Relaxed surfaces of Cu3Se2Te (Imm2)

Miller indices refer to the conventional cell with roughly a = 4.0 Å, b = 11.8 Å, c = 5.6 Å. A slab's termination, or an adsorbate's site, needn't be the most stable one. Unless it was free, the lattice is the bulk crystal's, which may come from another functional.

A (001) slab (15 Cu, 10 Se and 5 Te atoms), relaxed in r2SCAN with the first 16 atoms held:
30
Lattice="3.8934 0 0 0 11.7405 0 0 0 29.8076" pbc="T T F"
Te 0 5.87 11.331
Cu 0 0 12.552
Cu 0 3.8 12.803
Cu 0 7.94 12.803
Se 1.947 3.883 14.132
Se 1.947 7.858 14.132
Te 1.947 0 14.168
Cu 1.947 5.87 15.389
Cu 1.947 2.07 15.64
Cu 1.947 9.671 15.64
Se 0 1.988 16.968
Te 0 5.87 17.004
Se 0 9.753 16.968
Cu 0 0 18.225
Cu 0 3.8 18.476
Cu 0 7.94 18.476
Se 1.947 3.872 8.105
Se 1.947 7.871 8.113
Cu 0 3.982 9.384
Cu 0 7.759 9.386
Cu 1.947 5.868 9.543
Cu 1.947 2.602 10.116
Cu 1.947 9.141 10.122
Se 0 1.975 11.257
Se 0 9.77 11.256
Se 1.947 3.166 19.769
Cu 0 5.965 19.795
Se 1.947 8.542 19.814
Te 1.947 11.175 19.826
Te 1.947 5.242 21.245

A (021) slab (18 Cu, 12 Se and 6 Te atoms), relaxed in r2SCAN with the first 14 atoms held:
36
Lattice="3.8934 0 0 0 16.3272 0 0 0 26.8782" pbc="T T F"
Cu 0 9.669 11.209
Te 0 7.158 11.589
Cu 1.947 12.885 12.046
Se 1.947 10.533 12.222
Cu 0 16.17 12.467
Se 0 13.867 12.945
Cu 1.947 3.477 13.249
Te 1.947 0.966 13.629
Cu 0 6.693 14.086
Se 0 4.341 14.262
Cu 1.947 9.978 14.507
Se 1.947 7.675 14.984
Cu 0 13.612 15.289
Te 0 11.101 15.669
Se 1.947 6.837 7.91
Cu 1.947 9.101 8.634
Se 0 10.365 8.796
Cu 0 7.612 8.992
Te 1.947 13.482 9.428
Se 0 0.409 10.089
Cu 1.947 6.144 10.209
Cu 0 12.146 10.453
Cu 0 2.606 10.78
Cu 1.947 15.619 10.819
Se 1.947 3.857 10.888
Se 1.947 14.618 16.087
Cu 1.947 0.644 16.167
Cu 0 4.409 16.667
Se 0 1.925 16.917
Cu 1.947 8.176 17.335
Te 1.947 5.669 17.729
Se 0 9.529 17.899
Cu 0 11.91 18.329
Cu 1.947 15.334 18.323
Se 1.947 13.053 18.96
Te 0 0.511 19.09

A (011) slab (9 Cu, 6 Se and 3 Te atoms), relaxed in r2SCAN with the first 8 atoms held:
18
Lattice="3.8934 0 0 1.9467 6.5197 0 0 0 29.1594" pbc="T T F"
Te 1.947 0.605 11.813
Cu 1.947 3.109 12.238
Se 3.893 3.613 13.47
Cu 3.893 5.901 14.039
Se 3.893 0.033 15.199
Cu 3.893 2.37 15.467
Te 1.947 3.073 16.921
Cu 1.947 5.577 17.346
Se 3.893 1.212 8.042
Cu 1.947 1.611 9.28
Cu 3.893 3.185 9.369
Se 1.947 4.239 10.12
Cu 3.893 0.126 10.2
Se 3.893 6.186 18.491
Cu 1.947 1.971 19.24
Se 3.893 2.763 20.458
Cu 3.893 6.345 20.807
Te 3.893 0.774 22.1

A (130) slab (30 Cu, 20 Se and 10 Te atoms), relaxed in r2SCAN with the first 24 atoms held:
60
Lattice="5.6732 0 0 0 16.561 0 0 0 28.0607" pbc="T T F"
Te 1.39 1.373 11.35
Se 1.353 6.871 11.328
Te 4.226 9.653 11.35
Se 4.19 15.152 11.328
Se 4.19 4.155 11.372
Se 1.353 12.436 11.372
Cu 5.447 0 12.73
Cu 0.025 5.44 12.65
Cu 2.61 8.281 12.73
Cu 2.862 13.721 12.65
Cu 2.862 2.84 12.81
Cu 0.025 11.121 12.81
Se 4.19 1.409 14.132
Se 1.353 4.125 14.088
Te 4.226 6.908 14.11
Se 1.353 9.69 14.132
Se 4.19 12.406 14.088
Te 1.39 15.188 14.11
Cu 0.025 2.694 15.41
Cu 2.862 10.975 15.41
Cu 2.61 5.535 15.49
Cu 5.447 13.815 15.49
Cu 2.862 0.094 15.57
Cu 0.025 8.375 15.57
Te 4.179 12.433 8.181
Te 1.642 3.744 8.432
Se 4.314 6.733 8.43
Se 1.425 9.609 8.373
Se 3.88 1.657 8.527
Se 1.229 15.267 8.453
Cu 2.797 8.125 9.607
Cu 5.437 0.118 9.663
Cu 0.032 8.203 9.734
Cu 0.044 11.059 9.662
Cu 2.701 13.848 9.703
Cu 0.065 5.361 9.769
Cu 2.689 11.091 9.801
Cu 2.835 16.502 9.758
Cu 5.472 2.747 9.887
Cu 2.797 5.485 9.866
Cu 5.613 13.786 9.85
Se 1.322 1.382 16.837
Se 4.229 9.676 16.817
Te 1.385 12.493 16.837
Te 4.19 4.117 16.881
Se 1.345 6.954 16.937
Se 4.242 15.221 16.891
Cu 2.827 8.35 18.223
Cu 2.544 2.75 18.339
Cu 5.438 11.14 18.26
Cu 0.049 16.502 18.278
Cu 5.622 5.682 18.401
Cu 2.91 13.884 18.373
Cu 3.2 5.093 19.099
Se 4.201 7.076 19.625
Te 1.769 10.25 19.58
Se 3.676 11.993 19.622
Se 1.899 15.678 19.589
Te 3.745 0.89 19.665
Se 1.208 4.126 19.677
